Relaxed point defects in Tl2GeTeO6 (R3)

Each is one defect in a periodic cell, named by the atoms that it adds and removes. Nearby atoms may have rearranged, and its site needn't be the most stable one. Unless it was free, the lattice is the bulk crystal's, which may come from another functional.

One interstitial H atom (Ge6HO36Te6Tl12, charge +1), loosely relaxed in r2SCAN+rVV10:
61
Lattice="5.097 -8.8282 0 -2.5485 -7.3569 7.2723 -7.6455 -1.4714 -7.2723" pbc="T T T"
O -3.512 -8.605 -5.718
O -6.039 -4.217 -5.728
Te -5.155 -8.896 -4.77
Ge -2.473 -7.346 -4.752
Te -7.619 -4.434 -4.644
Ge -5.085 -2.969 -4.645
H -4.676 -6.572 -3.998
O -6.695 -8.66 -3.657
O -4.225 -7.388 -3.663
O -4.1 -13.019 -3.552
O -4.479 -10.273 -3.628
O -1.626 -8.603 -3.626
O -6.959 -5.939 -3.611
O -1.889 -5.926 -3.641
O -4.141 -4.285 -3.601
O -4.506 -1.508 -3.557
O -1.531 -12.023 -3.542
Tl -2.548 -10.319 -2.007
Tl 0.013 -5.871 -2.002
Tl -2.54 -1.443 -1.981
Tl -5.265 -5.572 -1.682
Tl -0.054 -8.852 -0.092
Tl -2.628 -13.185 -0.01
Tl -5.074 -8.84 -0.047
Tl -2.484 -4.435 -0.044
O -3.505 -14.977 1.465
O -0.629 -13.263 1.535
O -5.692 -13.249 1.509
O 1.613 -11.602 1.542
O -3.501 -11.534 1.534
O -0.975 -10.515 1.527
O 1.957 -8.91 1.456
O -3.155 -8.847 1.541
O -6.047 -7.174 1.545
O -0.976 -7.134 1.511
O -3.547 -6.094 1.523
O 1.56 -6.103 1.479
O -6.065 -10.495 1.566
O 4.142 -10.523 1.552
O -8.258 -8.876 1.556
O -0.605 -4.429 1.551
Te -2.542 -16.221 2.609
Ge -0.01 -14.719 2.61
Te -5.074 -11.768 2.618
Te 0.007 -11.78 2.603
Ge -2.529 -10.289 2.624
Ge 2.571 -10.343 2.603
Te -2.558 -7.351 2.603
Ge -0.013 -5.899 2.593
O -1.588 -14.932 3.678
O 0.592 -13.264 3.688
O -1.566 -11.533 3.697
O -4.102 -10.514 3.707
O 1.008 -10.502 3.67
O -1.935 -8.828 3.684
O -4.135 -7.128 3.691
O -1.561 -6.085 3.679
Tl 2.519 -13.26 5.271
Tl -0.007 -8.825 5.257
Tl 0.01 -11.741 7.15
Tl -2.504 -7.406 7.206

One interstitial H atom (Ge6HO36Te6Tl12, charge -1), loosely relaxed in r2SCAN+rVV10:
61
Lattice="5.097 -8.8282 0 -2.5485 -7.3569 7.2723 -7.6455 -1.4714 -7.2723" pbc="T T T"
O -3.525 -8.374 -5.907
O -5.963 -4.271 -5.697
Ge -2.53 -7.197 -4.929
Ge -5.076 -2.922 -4.696
Te -7.544 -4.537 -4.604
Te -5.045 -8.976 -4.362
H -4.61 -6.224 -4.249
O -1.666 -5.772 -3.959
O -1.711 -8.48 -3.746
O -4.009 -6.789 -3.728
O -3.992 -4.096 -3.662
O -6.862 -6.018 -3.576
O -4.594 -1.427 -3.603
O -4.04 -13.333 -3.53
O -6.857 -8.762 -3.459
O -6.562 -3.267 -3.511
O -4.497 -10.74 -3.156
Tl -0.097 -5.858 -2.115
Tl -2.597 -1.528 -2.075
Tl -2.41 -10.282 -2.008
Tl -5.069 -5.496 -1.821
Tl -5.011 -8.747 -0.155
Tl -2.606 -13.164 -0.135
Tl 2.453 -4.766 -0.016
Tl -2.4 -4.407 0.048
Tl 4.899 -8.812 0.054
Tl 0.309 -8.685 0.09
O -3.487 -14.929 1.333
O -5.611 -13.044 1.267
O -3.45 -11.348 1.325
O -0.639 -13.25 1.49
O -0.859 -10.458 1.524
O -6.062 -10.326 1.47
O -8.348 -8.862 1.522
O -3.127 -8.778 1.479
O -6.091 -7.18 1.497
O -1.006 -7.123 1.523
O -3.582 -6.078 1.508
O 1.665 -11.661 1.643
O 1.528 -6.338 1.631
O -0.478 -4.511 1.555
O 4.188 -10.588 1.704
O 2.078 -9.005 1.796
Te -5.008 -11.628 2.428
Te -2.631 -16.164 2.528
Ge -2.465 -10.225 2.522
Ge -0.063 -14.74 2.567
Te 0.009 -11.813 2.608
Te -2.576 -7.321 2.598
Ge 0.034 -6.011 2.682
Ge 2.63 -10.482 2.86
O -1.649 -14.91 3.614
O -1.618 -11.542 3.606
O -4.05 -10.421 3.568
O 0.512 -13.337 3.686
O -1.925 -8.804 3.651
O -4.186 -7.162 3.652
O -1.621 -6.047 3.673
O 0.977 -10.697 3.82
Tl 2.431 -13.317 5.329
Tl -0.063 -8.96 5.369

One interstitial H atom (Ge6HO36Te6Tl12, atomic moments summing to 0.9 μB), loosely relaxed in r2SCAN+rVV10:
61
Lattice="5.097 -8.8282 0 -2.5485 -7.3569 7.2723 -7.6455 -1.4714 -7.2723" pbc="T T T"
O -3.46 -8.534 -5.754
O -6.014 -4.223 -5.738
Ge -2.491 -7.286 -4.753
Te -5.133 -8.95 -4.658
Te -7.598 -4.485 -4.661
Ge -5.089 -2.96 -4.65
H -4.558 -6.387 -4.04
O -1.767 -5.837 -3.735
O -4.089 -13.168 -3.579
O -6.826 -8.708 -3.616
O -1.643 -8.553 -3.605
O -4.064 -7.108 -3.589
O -6.919 -5.982 -3.65
O -4.099 -4.237 -3.62
O -4.476 -10.498 -3.494
O -6.624 -3.238 -3.543
O -4.544 -1.5 -3.54
Tl -2.522 -10.334 -2.008
Tl -0.012 -5.856 -2.009
Tl -2.551 -1.457 -1.988
Tl -5.238 -5.573 -1.74
Tl -5.075 -8.803 -0.074
Tl 0.047 -8.807 -0.052
Tl -2.653 -13.199 -0.033
Tl -2.488 -4.453 -0.03
Tl -0.018 -0.015 -0.01
O -3.486 -14.945 1.485
O -0.676 -13.269 1.547
O -5.654 -13.177 1.454
O -3.491 -11.455 1.464
O -0.947 -10.496 1.528
O -6.068 -10.429 1.549
O 1.992 -8.979 1.534
O -3.172 -8.822 1.523
O -1.033 -7.128 1.471
O 1.499 -6.216 1.453
O -3.601 -6.092 1.513
O -0.567 -4.459 1.505
O 1.606 -11.656 1.565
O 4.148 -10.571 1.569
O -8.299 -8.865 1.579
O -6.074 -7.192 1.567
Te -2.578 -16.206 2.63
Ge -0.047 -14.732 2.618
Te -0.012 -11.797 2.609
Te -5.048 -11.711 2.566
Ge -2.516 -10.256 2.593
Te -2.582 -7.333 2.589
Ge -0.008 -5.947 2.567
Ge 2.583 -10.418 2.659
O -1.604 -6.043 3.63
O -1.599 -14.945 3.709
O 0.546 -13.289 3.699
O -1.597 -11.524 3.675
O 0.995 -10.583 3.71
O -4.095 -10.458 3.666
O -1.933 -8.805 3.661
O -4.151 -7.134 3.693
Tl 2.485 -13.292 5.28
Tl -0.021 -8.867 5.277
Tl -0.028 -11.861 7.193

One interstitial Na atom (Ge6NaO36Te6Tl12, charge +1), loosely relaxed in r2SCAN+rVV10:
61
Lattice="5.097 -8.8282 0 -2.5485 -7.3569 7.2723 -7.6455 -1.4714 -7.2723" pbc="T T T"
O -3.476 -8.604 -5.688
O -6.046 -4.19 -5.673
O -3.199 -5.897 -5.618
Te -5.099 -8.832 -4.678
Ge -2.545 -7.353 -4.579
Te -7.647 -4.405 -4.621
Ge -5.1 -2.937 -4.628
O -4.172 -13.031 -3.608
O -4.54 -10.334 -3.607
O -6.695 -8.614 -3.615
O -7.057 -5.908 -3.565
O -1.559 -11.978 -3.496
O -1.566 -8.584 -3.489
O -4.111 -7.624 -3.516
O -1.948 -5.891 -3.493
O -4.134 -4.145 -3.464
O -4.491 -1.489 -3.49
Tl -2.783 -10.176 -1.978
Tl -5.153 -6.075 -1.974
Tl 0.082 -5.822 -1.999
Tl -2.321 -1.346 -2.003
Na -0.005 -11.725 -1.649
Tl 0.041 -8.761 -0.069
Tl -2.428 -4.476 -0.064
Tl -2.669 -13.307 -0.015
Tl -7.581 -13.208 -0.023
Tl -5.18 -8.876 -0.003
Tl -10.118 -8.792 -0.004
O -0.603 -13.28 1.445
O 1.587 -11.538 1.419
O -1.015 -10.555 1.404
O -3.543 -6.131 1.438
O -3.558 -11.585 1.549
O 4.15 -10.488 1.549
O -3.161 -8.86 1.472
O 1.972 -8.823 1.477
O -0.942 -7.116 1.455
O 1.592 -6.067 1.532
O -0.575 -4.404 1.532
O -3.535 -14.911 1.617
O -6.092 -10.518 1.608
O -8.26 -8.826 1.627
O -6.08 -7.173 1.564
Te -0.001 -11.779 2.507
Ge -2.546 -10.314 2.544
Ge 2.542 -10.307 2.549
Te -2.534 -7.365 2.526
Ge 0.016 -14.718 2.552
Ge 0.009 -5.877 2.588
Te -2.541 -16.173 2.695
Te -5.103 -11.769 2.698
O 0.642 -13.249 3.577
O -1.57 -11.558 3.602
O 0.959 -10.496 3.577
O -1.909 -8.849 3.591
O -4.099 -7.124 3.629
O -1.573 -6.094 3.614
O -1.514 -14.896 3.704
O -4.075 -10.482 3.701
Tl 2.501 -13.278 5.218
Tl -0.023 -8.857 5.216

One interstitial Na atom (Ge6NaO36Te6Tl12, charge -1), loosely relaxed in r2SCAN+rVV10:
61
Lattice="5.097 -8.8282 0 -2.5485 -7.3569 7.2723 -7.6455 -1.4714 -7.2723" pbc="T T T"
Tl -7.48 -1.526 -7.155
Tl -5.193 -5.607 -7
O -3.44 -8.638 -5.645
O -3.228 -5.911 -5.497
O -5.775 -1.56 -5.362
O -5.908 -4.215 -5.184
Te -5.067 -8.901 -4.658
Ge -2.524 -7.387 -4.52
Te -7.745 -4.354 -4.336
Ge -5.04 -2.921 -4.157
O -4.518 -10.486 -3.725
O -6.686 -8.73 -3.603
O -4.084 -7.709 -3.454
O -1.808 -5.918 -3.497
O -4.212 -1.3 -3.46
O -1.478 -8.54 -3.414
O -7.186 -6.06 -3.307
O -3.888 -4.148 -3.168
O -1.045 -11.776 -2.715
Tl 0.253 -5.775 -2.091
Tl -2.215 -1.273 -2.041
Tl -2.658 -10.213 -1.933
Tl -5.206 -6.105 -1.916
Na 0.239 -11.978 -0.928
Tl 0.054 -8.671 -0.188
Tl -2.897 -13.359 -0.135
Tl -5.344 -9.098 -0.028
Tl -2.018 -4.287 -0.036
O 1.378 -11.455 1.062
O -0.676 -13.266 1.192
O -1.164 -10.551 1.17
O 4.009 -10.621 1.322
O -3.226 -8.792 1.337
O -3.525 -6.049 1.286
O 1.967 -8.763 1.36
O -6.129 -7.174 1.429
O -0.915 -7.046 1.394
O -3.661 -11.552 1.478
O -3.569 -14.977 1.602
O 1.651 -6.059 1.643
O -0.358 -4.37 1.649
O -6.123 -10.5 1.843
Ge -0.011 -14.687 2.334
Te -0.103 -11.746 2.265
Ge 2.463 -10.366 2.303
Ge -2.61 -10.263 2.389
Te -2.55 -7.306 2.384
Te -2.504 -16.171 2.699
Ge 0.052 -5.878 2.687
Te -5.073 -11.778 2.792
O 0.551 -13.193 3.341
O 2.952 -11.84 3.323
O 0.792 -10.391 3.255
O -1.62 -11.543 3.406
O -1.922 -8.819 3.413
O -1.495 -14.777 3.54
O -4.129 -7.066 3.46
O -1.62 -6.126 3.571
O -3.984 -10.459 3.683
Tl 2.278 -13.281 5.089
Tl -0.124 -8.987 5.076

One interstitial Na atom (Ge6NaO36Te6Tl12, atomic moments summing to 0.9 μB), loosely relaxed in r2SCAN+rVV10:
61
Lattice="5.097 -8.8282 0 -2.5485 -7.3569 7.2723 -7.6455 -1.4714 -7.2723" pbc="T T T"
O -3.462 -8.596 -5.719
O -5.951 -4.152 -5.677
O -3.183 -5.89 -5.606
Te -5.093 -8.841 -4.718
Ge -2.537 -7.363 -4.582
Te -7.662 -4.406 -4.62
Ge -5.079 -2.928 -4.57
O -4.513 -10.347 -3.685
O -4.325 -13.024 -3.638
O -6.686 -8.664 -3.649
O -1.56 -8.591 -3.483
O -4.114 -7.63 -3.545
O -7.067 -6.005 -3.529
O -1.929 -5.913 -3.483
O -4.414 -1.447 -3.472
O -1.429 -11.913 -3.37
O -4.097 -4.161 -3.416
Tl -2.769 -10.232 -2.019
Tl -5.203 -6.102 -1.994
Tl 0.096 -5.804 -1.979
Tl -2.289 -1.329 -1.969
Na 0.086 -11.75 -1.6
Tl -0.003 -8.772 -0.085
Tl -2.396 -4.466 -0.052
Tl -2.695 -13.297 -0.017
Tl -7.587 -13.162 0.011
Tl -5.194 -8.894 0.005
Tl -10.082 -8.822 0.013
O 1.506 -11.528 1.341
O -0.636 -13.278 1.439
O -1.07 -10.547 1.393
O 4.037 -10.514 1.403
O 1.942 -8.801 1.42
O -3.205 -8.856 1.508
O -0.954 -7.165 1.47
O -3.539 -6.117 1.452
O 1.597 -6.076 1.511
O -0.558 -4.477 1.499
O -3.522 -14.911 1.628
O -3.559 -11.587 1.578
O -6.067 -7.158 1.574
O -6.043 -10.483 1.678
O -8.235 -8.816 1.661
Te -0.031 -11.763 2.481
Ge 2.514 -10.31 2.468
Te -2.546 -7.363 2.543
Ge 0.016 -14.697 2.553
Ge -2.566 -10.309 2.569
Ge 0.011 -5.898 2.587
Te -2.521 -16.165 2.715
Te -5.093 -11.776 2.736
O 0.905 -10.434 3.492
O 0.637 -13.218 3.557
O -1.575 -11.555 3.607
O -1.936 -8.849 3.617
O -4.107 -7.096 3.646
O -1.576 -6.115 3.625
O -1.515 -14.861 3.709
O -4.057 -10.507 3.755
Tl 2.505 -13.247 5.201
Tl -0.011 -8.864 5.198

One interstitial Zn atom (Ge6O36Te6Tl12Zn, charge +2), loosely relaxed in r2SCAN+rVV10:
61
Lattice="5.097 -8.8282 0 -2.5485 -7.3569 7.2723 -7.6455 -1.4714 -7.2723" pbc="T T T"
O -6.051 -4.184 -5.764
O -3.5 -8.617 -5.732
Te -5.102 -8.83 -4.671
Ge -2.57 -7.367 -4.657
Te -7.653 -4.41 -4.686
Ge -5.127 -2.956 -4.676
O -4.126 -13.008 -3.598
O -1.558 -11.964 -3.595
O -4.5 -10.313 -3.591
O -6.686 -8.601 -3.584
O -1.582 -8.604 -3.559
O -4.12 -7.56 -3.581
O -7.029 -5.879 -3.6
O -1.94 -5.903 -3.582
O -4.145 -4.204 -3.635
O -4.369 -1.472 -3.632
Tl -2.55 -10.34 -2.025
Tl 0.01 -5.884 -1.972
Tl -5.117 -5.815 -2.028
Tl -2.538 -1.463 -1.551
Tl -5.096 -8.832 -0.523
Tl -2.536 -13.233 -0.093
Tl -10.136 -8.793 -0.038
Tl -0.005 -8.815 -0.049
Tl -2.524 -4.476 -0.043
O -3.54 -14.911 1.526
O -5.717 -13.26 1.516
O -0.609 -13.259 1.518
O 1.589 -11.555 1.507
O -0.994 -10.511 1.5
O 4.112 -10.504 1.506
O 1.942 -8.843 1.523
O -0.954 -7.139 1.512
O 1.563 -6.099 1.523
O -0.602 -4.433 1.525
O -3.498 -11.575 1.553
O -6.01 -10.404 1.561
O -8.267 -8.829 1.567
O -3.267 -8.827 1.562
O -6.008 -7.234 1.566
O -3.521 -6.073 1.561
Te -2.584 -16.151 2.613
Ge 0.005 -14.67 2.607
Te -5.097 -11.819 2.595
Te 0.009 -11.767 2.59
Ge -2.515 -10.323 2.594
Ge 2.55 -10.299 2.599
Zn -5.092 -8.826 2.593
Te -2.503 -7.329 2.605
Ge 0.023 -5.869 2.611
O -4.174 -10.413 3.636
O -1.92 -8.848 3.635
O -4.183 -7.242 3.638
O -1.567 -14.892 3.652
O 0.614 -13.255 3.68
O -1.584 -11.549 3.677
O 0.979 -10.504 3.668
O -1.561 -6.079 3.695
Tl -0.044 -8.861 5.242
Tl 2.552 -13.174 5.294
Tl -0.022 -11.81 7.182

One interstitial Zn atom (Ge6O36Te6Tl12Zn, charge +1, atomic moments summing to 0.9 μB), loosely relaxed in r2SCAN+rVV10:
61
Lattice="5.097 -8.8282 0 -2.5485 -7.3569 7.2723 -7.6455 -1.4714 -7.2723" pbc="T T T"
O -6.045 -4.152 -5.792
O -3.49 -8.636 -5.72
Te -5.093 -8.839 -4.662
Te -7.638 -4.39 -4.708
Ge -5.119 -2.946 -4.683
Ge -2.576 -7.373 -4.645
O -4.114 -13.012 -3.615
O -1.562 -11.94 -3.613
O -4.495 -10.329 -3.59
O -6.661 -8.592 -3.583
O -1.586 -8.618 -3.565
O -4.108 -7.585 -3.558
O -1.968 -5.919 -3.55
O -6.964 -5.84 -3.638
O -4.171 -4.211 -3.63
O -4.382 -1.468 -3.637
Tl -2.543 -10.344 -2.02
Tl 0.007 -5.879 -1.968
Tl -5.118 -5.835 -2.012
Tl -2.535 -1.399 -1.568
Tl -5.048 -8.849 -0.471
Tl -2.547 -13.236 -0.076
Tl -10.124 -8.785 -0.053
Tl -0.023 -8.801 -0.027
Tl -2.543 -4.476 -0.041
O -3.569 -14.917 1.516
O -5.741 -13.267 1.542
O -0.64 -13.25 1.516
O 1.586 -11.557 1.507
O -0.999 -10.526 1.498
O 4.11 -10.484 1.498
O -3.309 -8.951 1.533
O 1.938 -8.841 1.525
O -6.043 -7.236 1.543
O -0.863 -7.077 1.475
O 1.628 -6.071 1.534
O -3.592 -6.034 1.514
O -0.568 -4.403 1.498
O -3.503 -11.647 1.595
O -6.008 -10.412 1.575
O -8.274 -8.827 1.557
Te -2.59 -16.149 2.599
Ge -0.011 -14.677 2.598
Te -5.108 -11.829 2.623
Te -0.002 -11.777 2.588
Ge -2.527 -10.338 2.602
Ge 2.546 -10.306 2.593
Zn -5.065 -8.812 2.614
Te -2.467 -7.309 2.613
Ge 0.064 -5.843 2.599
O -1.624 -14.851 3.617
O 0.608 -13.255 3.675
O -1.591 -11.591 3.671
O 0.98 -10.513 3.665
O -4.196 -10.444 3.666
O -1.905 -8.942 3.683
O -4.318 -7.223 3.678
O -1.461 -6.005 3.719
Tl -0.045 -8.856 5.228
Tl 2.565 -13.187 5.261
Tl -0.008 -11.8 7.171

One interstitial Zn atom (Ge13O78Te13Tl26Zn), relaxed in r2SCAN+rVV10:
131
Lattice="2.5485 10.2996 7.2723 -7.6455 7.3569 -7.2723 -10.194 -2.9427 7.2723" pbc="T T T"
O -4.133 4.628 -3.596
O -11.748 5.679 -3.558
O -6.656 5.682 -3.592
O -9.585 7.345 -3.588
O -6.689 9.039 -3.603
O -7.038 11.756 -3.608
Tl -5.091 2.94 -2.003
Tl -12.735 7.361 -1.984
Tl -7.642 7.353 -2
Tl -5.1 11.764 -1.999
Tl -12.739 4.416 -0.061
Tl -7.651 4.413 -0.058
Tl -2.555 4.411 -0.073
Tl -10.202 8.826 -0.051
Tl -5.108 8.839 -0.068
Tl -7.632 13.216 -0.06
O -3.159 -0.025 1.537
O -11.149 1.693 1.53
O -6.062 1.691 1.54
O -0.963 1.681 1.52
O -13.72 2.74 1.526
O -8.624 2.742 1.54
O -3.531 2.738 1.528
O -15.895 4.398 1.528
O -10.805 4.4 1.537
O -5.705 4.4 1.527
O -0.602 4.394 1.51
O -13.699 6.1 1.529
O -8.611 6.102 1.53
O -3.52 6.107 1.501
O -16.269 7.15 1.52
O -0.981 7.146 1.499
O -11.178 7.154 1.535
O -6.09 7.153 1.518
O -13.356 8.815 1.54
O -8.26 8.821 1.533
O -3.149 8.822 1.501
O -11.154 10.517 1.548
O -6.062 10.516 1.532
O -8.638 11.576 1.542
O -3.533 11.564 1.521
O -5.7 13.23 1.536
O -3.504 14.926 1.532
O -6.079 15.98 1.539
O -10.824 13.236 1.575
O -8.601 14.911 1.569
Te -12.738 1.473 2.601
Te -7.645 1.476 2.62
Te -2.549 1.467 2.6
Ge -15.287 2.941 2.603
Ge -10.193 2.944 2.612
Ge -5.096 2.945 2.608
Ge 0.001 2.937 2.591
Te -15.288 5.884 2.601
Te -10.196 5.886 2.609
Te -5.099 5.891 2.592
Te -0.005 5.881 2.588
Ge -12.744 7.355 2.61
Ge -7.65 7.357 2.603
Ge -2.548 7.357 2.566
Te -12.745 10.297 2.617
Te -7.649 10.304 2.608
Te -2.539 10.299 2.588
Ge -10.202 11.772 2.63
Ge -5.094 11.767 2.605
Te -10.193 14.716 2.644
Te -5.091 14.712 2.61
Ge -7.642 16.179 2.623
O -1.607 6.086 3.646
O -4.117 7.174 3.649
O -1.919 8.807 3.644
O -7.042 -0.005 3.703
O -9.236 1.693 3.692
O -4.136 1.688 3.68
O -11.76 2.74 3.681
O -6.657 2.744 3.691
O -1.561 2.735 3.668
O -14.677 4.4 3.675
O -9.584 4.404 3.683
O -4.485 4.41 3.673
O -11.786 6.098 3.684
O -6.686 6.102 3.673
O -14.312 7.151 3.678
O -9.214 7.155 3.681
O -12.135 8.81 3.686
O -7.044 8.814 3.677
O -14.341 10.513 3.686
O -9.232 10.517 3.694
O -4.128 10.507 3.672
O -11.766 11.556 3.704
O -6.66 11.567 3.683
O -1.561 11.567 3.664
O -9.592 13.224 3.714
O -4.483 13.222 3.681
O -6.673 14.931 3.697
Tl -10.192 -0.003 5.277
Tl -12.742 4.409 5.274
Tl -7.645 4.414 5.278
Tl -2.568 4.35 5.278
Tl -10.193 8.824 5.28
Tl 0.057 8.831 5.277
Tl -5.136 8.87 5.281
Tl -12.746 13.229 5.288
Tl -7.632 13.234 5.285
Zn -2.56 7.349 6.151
Tl -7.641 1.476 7.209
Tl -10.187 5.897 7.2
Tl -5.132 5.888 7.216
Tl -12.744 10.302 7.208
Tl -7.647 10.311 7.218
Tl -2.538 10.33 7.214
O -8.606 3.162 8.793
O -6.078 4.207 8.811
O -8.251 5.874 8.803
O -11.15 7.585 8.78
O -6.045 7.579 8.812
O -8.618 8.623 8.793
O -3.517 8.641 8.845
O -10.797 10.291 8.795
O -5.707 10.288 8.823
Ge -7.648 4.412 9.878
Te -7.639 7.358 9.877
Ge -10.188 8.83 9.864
Ge -5.093 8.833 9.902
O -9.221 4.206 10.943
O -9.234 7.577 10.942
O -9.576 10.285 10.94
O -7.039 5.87 10.953
O -4.139 7.581 10.989
O -6.664 8.62 10.965
Tl -7.638 7.357 14.484

One interstitial Li atom (Ge6LiO36Te6Tl12, charge -1), loosely relaxed in r2SCAN+rVV10:
61
Lattice="5.097 -8.8282 0 -2.5485 -7.3569 7.2723 -7.6455 -1.4714 -7.2723" pbc="T T T"
O -6.064 -4.17 -5.767
O -3.498 -8.778 -5.663
Te -7.634 -4.395 -4.683
Ge -5.095 -2.924 -4.665
Te -5.12 -8.881 -4.644
Ge -2.57 -7.426 -4.631
O -4.123 -13.056 -3.594
O -1.634 -11.898 -3.632
O -1.581 -8.704 -3.566
O -6.73 -8.623 -3.605
O -4.16 -7.632 -3.561
O -7.004 -5.885 -3.622
O -4.373 -1.437 -3.608
O -4.546 -10.364 -3.541
O -1.97 -6.112 -3.464
O -4.286 -4.107 -3.513
Tl -2.573 -10.316 -1.986
Tl -0.061 -5.875 -2.029
Tl -5.065 -5.798 -2.03
Tl -2.477 -1.527 -1.823
Tl -5.158 -8.881 -0.305
Tl 0.026 -8.809 -0.077
Tl -2.51 -4.43 -0.063
Tl -2.589 -13.211 -0.032
Tl -10.148 -8.837 -0.012
O -5.726 -13.499 1.442
O -3.328 -11.434 1.392
O -3.517 -14.943 1.548
O -0.631 -13.245 1.533
O 4.08 -10.522 1.511
O -0.884 -10.432 1.541
O -6.129 -10.269 1.508
O -3.22 -8.739 1.494
O -0.965 -7.063 1.454
O 1.581 -6.14 1.515
O -3.53 -6.005 1.542
O -0.576 -4.41 1.505
O 1.596 -11.599 1.554
O 1.897 -8.889 1.564
O -8.317 -8.808 1.581
O -6.004 -7.212 1.577
Ge -2.522 -10.247 2.55
Te -2.559 -16.176 2.628
Ge -0.007 -14.691 2.606
Te -5.08 -11.827 2.585
Te -0.011 -11.765 2.612
Ge 2.541 -10.34 2.627
Li -5.086 -8.859 2.567
Te -2.522 -7.297 2.559
Ge 0.025 -5.864 2.581
O -4.036 -10.222 3.648
O -1.813 -8.763 3.559
O -4.151 -7.196 3.624
O -1.565 -6.031 3.646
O -1.569 -14.883 3.671
O 0.59 -13.26 3.693
O -1.59 -11.508 3.67
O 0.999 -10.554 3.724
Tl -0.055 -8.868 5.248
Tl 2.539 -13.218 5.294
Tl 0.041 -11.807 7.23

One interstitial Li atom (Ge6LiO36Te6Tl12, atomic moments summing to 0.9 μB), loosely relaxed in r2SCAN+rVV10:
61
Lattice="5.097 -8.8282 0 -2.5485 -7.3569 7.2723 -7.6455 -1.4714 -7.2723" pbc="T T T"
O -6.058 -4.173 -5.763
O -3.498 -8.695 -5.696
Te -5.109 -8.858 -4.653
Te -7.638 -4.4 -4.681
Ge -5.098 -2.932 -4.67
Ge -2.561 -7.392 -4.641
O -4.124 -13.036 -3.594
O -1.592 -11.932 -3.612
O -4.524 -10.342 -3.562
O -1.577 -8.65 -3.562
O -6.712 -8.614 -3.598
O -4.137 -7.599 -3.569
O -7.016 -5.887 -3.614
O -4.218 -4.16 -3.571
O -4.379 -1.457 -3.617
O -1.951 -6.002 -3.524
Tl -2.564 -10.319 -2.002
Tl -0.02 -5.873 -2.011
Tl -5.088 -5.819 -2.024
Tl -2.509 -1.482 -1.785
Tl -5.129 -8.856 -0.32
Tl -2.568 -13.235 -0.054
Tl 0.017 -8.816 -0.066
Tl -2.513 -4.435 -0.058
Tl -10.152 -8.824 -0.025
O -3.525 -14.933 1.54
O -5.716 -13.373 1.49
O -0.626 -13.255 1.528
O 1.591 -11.582 1.537
O -3.41 -11.508 1.473
O -0.939 -10.472 1.523
O 4.095 -10.511 1.515
O -6.079 -10.339 1.535
O 1.918 -8.867 1.548
O -3.235 -8.784 1.52
O -0.965 -7.096 1.475
O 1.575 -6.121 1.52
O -3.529 -6.034 1.539
O -0.584 -4.417 1.513
O -8.295 -8.819 1.571
O -6.009 -7.222 1.573
Te -2.558 -16.174 2.623
Ge -0.003 -14.698 2.602
Te -5.088 -11.803 2.595
Te -0.008 -11.771 2.603
Ge -2.53 -10.274 2.571
Ge 2.543 -10.323 2.615
Li -5.092 -8.858 2.578
Te -2.528 -7.319 2.571
Ge 0.017 -5.871 2.591
O -4.097 -10.304 3.641
O -1.859 -8.8 3.592
O -4.163 -7.215 3.625
O -1.567 -14.89 3.668
O 0.596 -13.263 3.684
O -1.589 -11.522 3.675
O 0.989 -10.535 3.701
O -1.57 -6.055 3.658
Tl -0.044 -8.858 5.247
Tl 2.538 -13.21 5.28
Tl 0.015 -11.801 7.217
